Relaxed structures: Pm-3m LaCd(100) on I-4 ZnIn2Te4(100)

10 cells of LaCd(100) on 2 of ZnIn2Te4(100), with [03-1] along [010]; the film is strained by +0.3% and −0.4% in the plane and +0.1% along its normal. The learned potential PET-MAD placed the film on the substrate, for up to three pairs of terminations. DFT then relaxed up to 6 Å on each side of the interface, with the rest of the substrate held and the rest of the film rigid, and the same atoms of each slab alone.

The interface (30 Cd, 32 In, 30 La, 64 Te and 16 Zn atoms), relaxed in r2SCAN+rVV10:
172
Lattice="12.3058 0 0 0 12.3832 0 0 0 50.4" pbc="T T F"
Te 1.627 7.568 7.521
Te 7.78 7.568 7.521
Te 4.676 10.902 7.455
Te 10.829 10.902 7.455
In 0.036 9.179 9.025
In 6.189 9.179 9.025
Zn 2.68 6.663 9.614
Zn 8.833 6.663 9.614
In 3.502 11.873 9.668
In 9.655 11.873 9.668
Te 1.449 4.566 10.603
Te 7.602 4.566 10.603
Te 4.843 1.67 10.733
Te 10.996 1.67 10.733
Te 4.487 7.923 10.964
Te 10.64 7.923 10.964
Te 1.483 10.669 11.06
Te 7.636 10.669 11.06
Zn 0.001 0.03 12.397
Zn 6.154 0.03 12.397
In 3.058 3.113 12.392
In 9.211 3.113 12.392
In 6.142 6.186 12.396
In 12.295 6.186 12.396
Te 4.524 10.746 13.698
Te 10.677 10.746 13.698
Te 1.766 7.829 13.835
Te 7.919 7.829 13.835
Te 1.31 1.637 14.016
Te 7.463 1.637 14.016
Te 4.705 4.555 14.153
Te 10.859 4.555 14.153
In 3.077 0 15.464
In 9.229 0 15.464
Zn 3.077 6.192 15.464
Zn 9.229 6.192 15.464
In 0 9.287 15.464
In 6.153 9.287 15.464
Te 1.447 4.555 16.774
Te 7.6 4.555 16.774
Te 4.843 1.637 16.911
Te 10.996 1.637 16.911
Te 4.387 7.829 17.093
Te 10.54 7.829 17.093
Te 1.629 10.746 17.23
Te 7.782 10.746 17.23
Zn 0 0 18.54
Zn 6.153 0 18.54
In 3.077 3.096 18.54
In 9.229 3.096 18.54
In 0 6.192 18.54
In 6.153 6.192 18.54
Te 4.524 10.746 19.851
Te 10.677 10.746 19.851
Te 1.766 7.829 19.988
Te 7.919 7.829 19.988
Te 1.31 1.637 20.169
Te 7.463 1.637 20.169
Te 4.705 4.555 20.306
Te 10.859 4.555 20.306
In 3.077 0 21.617
In 9.229 0 21.617
Zn 3.077 6.192 21.617
Zn 9.229 6.192 21.617
In 0 9.287 21.617
In 6.153 9.287 21.617
Te 1.447 4.555 22.927
Te 7.6 4.555 22.927
Te 4.843 1.637 23.064
Te 10.996 1.637 23.064
Te 4.387 7.829 23.246
Te 10.54 7.829 23.246
Te 1.629 10.746 23.383
Te 7.782 10.746 23.383
Zn 0 0 24.693
Zn 6.153 0 24.693
In 3.077 3.096 24.693
In 9.229 3.096 24.693
In 0 6.192 24.693
In 6.153 6.192 24.693
Te 4.524 10.746 26.004
Te 10.677 10.746 26.004
Te 1.766 7.829 26.141
Te 7.919 7.829 26.141
Te 1.31 1.637 26.322
Te 7.463 1.637 26.322
Te 4.705 4.555 26.459
Te 10.859 4.555 26.459
Zn 9.08 6.078 27.639
Zn 3.374 6.402 27.688
In 12.137 9.097 27.661
In 6.697 9.962 27.745
In 2.998 12.282 27.746
In 9.237 11.264 28.608
In 8.592 2.022 28.993
Te 7.385 4.621 28.979
Te 4.306 1.88 29.173
Te 1.396 5.419 29.197
Te 5.019 7.904 29.254
Te 10.37 7.723 29.565
Te 1.547 10.33 29.555
Te 11.835 1.302 29.871
Zn 6.407 0.707 30.184
In 1.951 2.996 30.718
In 7.65 6.776 30.755
Zn 11.493 11.086 30.765
In 2.579 7.77 30.874
Te 6.944 10.557 31.247
La 9.198 0.491 31.743
La 12.026 5.848 31.803
Te 4.645 5.298 32.01
Te 2.811 0.039 32.338
Te 10.019 3.563 32.262
La 9.502 9.075 32.502
Te 6.519 1.88 32.661
La 5.555 8.184 32.886
La 0.115 1.591 33.139
La 1.135 9.94 33.092
La 7.436 4.721 33.513
La 3.617 2.846 33.575
La 5.401 11.601 33.869
La 2.497 6.698 34.05
Cd 11.716 7.675 34.8
Cd 10.791 11.48 34.867
Cd 0.876 4.14 35.142
Cd 9.912 2.859 35.194
Cd 8.702 7.103 35.24
Cd 7.804 10.084 35.239
Cd 2.427 0.161 35.386
Cd 3.573 9.381 35.477
Cd 6.102 1.984 35.688
Cd 4.942 5.272 35.7
La 8.678 0.424 37.063
La 10.965 5.43 37.111
La 6.139 7.986 37.101
La 0.907 10.215 37.083
La 12.268 1.565 37.158
La 2.319 6.692 37.214
La 3.48 2.912 37.304
La 10.046 9.214 37.309
La 7.495 4.278 37.422
La 4.919 11.678 37.402
Cd 2.432 0.479 39.242
Cd 6.123 1.717 39.242
Cd 9.815 2.956 39.242
Cd 1.201 4.194 39.242
Cd 4.893 5.432 39.242
Cd 8.585 6.671 39.242
Cd 12.276 7.909 39.242
Cd 3.662 9.147 39.242
Cd 7.354 10.386 39.242
Cd 11.046 11.624 39.242
La 8.58 0.468 41.204
La 12.272 1.706 41.204
La 3.658 2.945 41.204
La 7.35 4.183 41.204
La 11.041 5.421 41.204
La 2.427 6.659 41.204
La 6.119 7.898 41.204
La 9.811 9.136 41.204
La 1.197 10.374 41.204
La 4.888 11.613 41.204
Cd 2.43 0.469 43.025
Cd 6.122 1.707 43.025
Cd 9.813 2.945 43.025
Cd 1.199 4.184 43.025
Cd 4.891 5.422 43.025
Cd 8.583 6.66 43.025
Cd 12.275 7.899 43.025
Cd 3.66 9.137 43.025
Cd 7.352 10.375 43.025
Cd 11.044 11.614 43.025

The strained slab of Pm-3m LaCd(100) alone (30 Cd and 30 La atoms), relaxed in r2SCAN+rVV10:
60
Lattice="12.3058 0 0 0 12.3832 0 0 0 23.04" pbc="T T F"
La 8.647 0.486 6.816
La 0.029 1.719 6.815
La 3.741 2.95 6.791
La 7.436 4.206 6.811
La 11.132 5.421 6.83
La 2.499 6.657 6.812
La 6.194 7.895 6.827
La 9.898 9.138 6.805
La 1.275 10.396 6.819
La 4.973 11.623 6.838
Cd 2.5 0.501 8.584
Cd 6.194 1.744 8.591
Cd 9.877 2.95 8.601
Cd 1.299 4.172 8.592
Cd 4.956 5.408 8.588
Cd 8.67 6.675 8.593
Cd 0.05 7.917 8.588
Cd 3.723 9.13 8.579
Cd 7.452 10.375 8.581
Cd 11.105 11.62 8.583
La 6.194 7.904 10.549
La 4.97 11.619 10.54
La 8.65 0.474 10.558
La 0.038 1.712 10.559
La 3.739 2.948 10.575
La 7.429 4.202 10.564
La 11.131 5.427 10.552
La 2.505 6.665 10.56
La 9.896 9.145 10.564
La 1.277 10.391 10.553
Cd 2.506 0.478 12.495
Cd 6.198 1.716 12.495
Cd 9.89 2.955 12.495
Cd 1.276 4.193 12.495
Cd 4.968 5.431 12.495
Cd 8.659 6.67 12.495
Cd 0.045 7.908 12.495
Cd 3.737 9.146 12.495
Cd 7.429 10.384 12.495
Cd 11.12 11.623 12.495
La 8.655 0.467 14.456
La 0.041 1.705 14.456
La 3.733 2.943 14.456
La 7.424 4.182 14.456
La 11.116 5.42 14.456
La 2.502 6.658 14.456
La 6.194 7.897 14.456
La 9.885 9.135 14.456
La 1.271 10.373 14.456
La 4.963 11.612 14.456
Cd 2.504 0.468 16.277
Cd 6.196 1.706 16.277
Cd 9.888 2.944 16.277
Cd 1.274 4.183 16.277
Cd 4.966 5.421 16.277
Cd 8.657 6.659 16.277
Cd 0.043 7.897 16.277
Cd 3.735 9.136 16.277
Cd 7.427 10.374 16.277
Cd 11.118 11.613 16.277

The interface (30 Cd, 32 In, 30 La, 64 Te and 16 Zn atoms), relaxed in r2SCAN+rVV10:
172
Lattice="12.3058 0 0 0 12.3832 0 0 0 48" pbc="T T F"
Te 4.676 10.902 6.517
Te 10.829 10.902 6.517
Te 1.627 7.568 6.583
Te 7.78 7.568 6.583
In 0.036 9.179 8.087
In 6.189 9.179 8.087
Zn 2.68 6.663 8.676
Zn 8.833 6.663 8.676
In 3.502 11.873 8.731
In 9.655 11.873 8.731
Te 1.449 4.566 9.665
Te 7.602 4.566 9.665
Te 4.843 1.67 9.795
Te 10.996 1.67 9.795
Te 4.487 7.923 10.026
Te 10.64 7.923 10.026
Te 1.483 10.669 10.122
Te 7.636 10.669 10.122
Zn 0.001 0.03 11.459
Zn 6.154 0.03 11.459
In 3.058 3.113 11.454
In 9.211 3.113 11.454
In 6.142 6.186 11.458
In 12.295 6.186 11.458
Te 4.524 10.746 12.76
Te 10.677 10.746 12.76
Te 1.766 7.829 12.897
Te 7.919 7.829 12.897
Te 1.31 1.637 13.079
Te 7.463 1.637 13.079
Te 4.705 4.555 13.216
Te 10.859 4.555 13.216
In 3.077 0 14.526
In 9.229 0 14.526
Zn 3.077 6.192 14.526
Zn 9.229 6.192 14.526
In 0 9.287 14.526
In 6.153 9.287 14.526
Te 1.447 4.555 15.837
Te 7.6 4.555 15.837
Te 4.843 1.637 15.974
Te 10.996 1.637 15.974
Te 4.387 7.829 16.155
Te 10.54 7.829 16.155
Te 1.629 10.746 16.292
Te 7.782 10.746 16.292
Zn 0 0 17.603
Zn 6.153 0 17.603
In 3.077 3.096 17.603
In 9.229 3.096 17.603
In 0 6.192 17.603
In 6.153 6.192 17.603
Te 4.524 10.746 18.913
Te 10.677 10.746 18.913
Te 1.766 7.829 19.05
Te 7.919 7.829 19.05
Te 1.31 1.637 19.232
Te 7.463 1.637 19.232
Te 4.705 4.555 19.369
Te 10.859 4.555 19.369
In 3.077 0 20.679
In 9.229 0 20.679
Zn 3.077 6.192 20.679
Zn 9.229 6.192 20.679
In 0 9.287 20.679
In 6.153 9.287 20.679
Te 1.447 4.555 21.989
Te 7.6 4.555 21.989
Te 4.843 1.637 22.127
Te 10.996 1.637 22.127
Te 4.387 7.829 22.308
Te 10.54 7.829 22.308
Te 1.629 10.746 22.445
Te 7.782 10.746 22.445
Zn 0 0 23.756
Zn 6.153 0 23.756
In 3.077 3.096 23.756
In 9.229 3.096 23.756
In 0 6.192 23.756
In 6.153 6.192 23.756
Te 4.524 10.746 25.066
Te 10.677 10.746 25.066
Te 1.766 7.829 25.203
Te 7.919 7.829 25.203
Te 1.31 1.637 25.385
Te 7.463 1.637 25.385
Te 4.705 4.555 25.522
Te 10.859 4.555 25.522
In 6.068 9.19 26.816
In 9.176 12.304 26.752
In 3.143 0.029 26.851
Zn 3.047 6.145 26.868
Zn 9.232 6.229 26.851
In 0.017 9.348 26.871
Te 11.034 1.704 27.797
Te 7.337 4.775 28.026
Te 1.304 4.909 28.427
Te 4.641 1.704 28.462
Te 10.773 7.683 28.492
Te 4.53 7.63 28.551
Te 7.678 10.735 28.563
Te 1.591 10.896 28.677
In 9.059 2.983 29.177
Zn 0.215 0.643 29.677
Zn 6.013 12.316 29.844
In 6.634 6.144 30.452
Cd 9.051 8.841 30.487
In 1.516 3.102 30.629
In 1.528 6.596 30.745
Te 10.308 4.84 30.891
Cd 3.896 0.965 31.245
Te 8.052 1.333 31.231
Te 10.776 11.499 31.2
Te 4.862 3.88 31.489
Cd 4.011 7.961 31.499
Cd 11.883 8.772 31.545
Cd 2.289 10.341 31.989
Cd 5.349 10.918 32.066
Cd 1.246 0.771 32.174
Cd 6.89 8.355 32.218
Cd 8.012 4.16 32.521
Cd 0.172 4.922 32.66
La 10.685 2.181 33.112
La 9.714 6.755 33.431
La 8.488 10.812 33.372
La 6.399 1.755 33.794
La 2.647 3.583 33.796
La 5.64 5.776 33.893
La 1.388 7.63 33.853
La 11.985 11.088 34.121
La 3.32 12.381 34.384
La 4.711 8.911 34.517
Cd 8.531 3.959 35.531
Cd 11.938 4.916 35.523
Cd 7.55 7.935 35.607
Cd 0.689 1.608 35.738
Cd 9.451 0.431 35.754
Cd 10.567 8.826 35.847
Cd 6.171 11.467 35.803
Cd 3.295 6.299 36.05
Cd 4.613 2.796 36.142
Cd 2.084 10.044 36.112
La 3.377 0.247 37.8
La 7.068 1.485 37.8
La 10.76 2.724 37.8
La 2.146 3.962 37.8
La 5.838 5.2 37.8
La 9.529 6.439 37.8
La 0.915 7.677 37.8
La 4.607 8.915 37.8
La 8.299 10.154 37.8
La 11.991 11.392 37.8
Cd 9.532 0.243 39.819
Cd 0.918 1.482 39.819
Cd 4.61 2.72 39.819
Cd 8.302 3.958 39.819
Cd 11.993 5.197 39.819
Cd 3.379 6.435 39.819
Cd 7.071 7.673 39.819
Cd 10.763 8.912 39.819
Cd 2.149 10.15 39.819
Cd 5.84 11.388 39.819
La 3.378 0.24 41.573
La 7.07 1.479 41.573
La 10.761 2.717 41.573
La 2.147 3.955 41.573
La 5.839 5.194 41.573
La 9.531 6.432 41.573
La 0.917 7.67 41.573
La 4.608 8.909 41.573
La 8.3 10.147 41.573
La 11.992 11.385 41.573

The strained slab of Pm-3m LaCd(100) alone (30 Cd and 30 La atoms), relaxed in r2SCAN+rVV10:
60
Lattice="12.3058 0 0 0 12.3832 0 0 0 23.04" pbc="T T F"
Cd 9.526 0.255 6.673
Cd 0.923 1.48 6.665
Cd 4.62 2.751 6.668
Cd 8.296 3.963 6.668
Cd 12.006 5.23 6.667
Cd 3.377 6.437 6.67
Cd 7.072 7.698 6.666
Cd 10.785 8.924 6.672
Cd 2.127 10.164 6.668
Cd 5.873 11.392 6.667
La 3.39 0.255 8.598
La 7.071 1.496 8.61
La 10.77 2.737 8.601
La 2.148 3.965 8.606
La 5.846 5.215 8.608
La 9.534 6.448 8.604
La 0.926 7.686 8.616
La 4.61 8.927 8.602
La 8.312 10.157 8.613
La 11.996 11.406 8.614
Cd 9.534 0.265 10.573
Cd 0.926 1.494 10.571
Cd 4.61 2.737 10.572
Cd 8.309 3.97 10.571
Cd 11.995 5.212 10.573
Cd 3.386 6.445 10.573
Cd 7.072 7.69 10.573
Cd 10.769 8.921 10.577
Cd 2.155 10.171 10.573
Cd 5.844 11.398 10.571
La 3.383 0.258 12.497
La 7.075 1.497 12.497
La 10.767 2.735 12.497
La 2.152 3.973 12.497
La 5.844 5.212 12.497
La 9.536 6.45 12.497
La 0.922 7.688 12.497
La 4.614 8.927 12.497
La 8.306 10.165 12.497
La 11.997 11.403 12.497
Cd 9.539 0.255 14.517
Cd 0.925 1.493 14.517
Cd 4.617 2.731 14.517
Cd 8.308 3.969 14.517
Cd 12 5.208 14.517
Cd 3.386 6.446 14.517
Cd 7.078 7.684 14.517
Cd 10.77 8.923 14.517
Cd 2.155 10.161 14.517
Cd 5.847 11.399 14.517
La 3.384 0.252 16.27
La 7.076 1.49 16.27
La 10.768 2.728 16.27
La 2.154 3.967 16.27
La 5.846 5.205 16.27
La 9.537 6.443 16.27
La 0.923 7.682 16.27
La 4.615 8.92 16.27
La 8.307 10.158 16.27
La 11.998 11.397 16.27
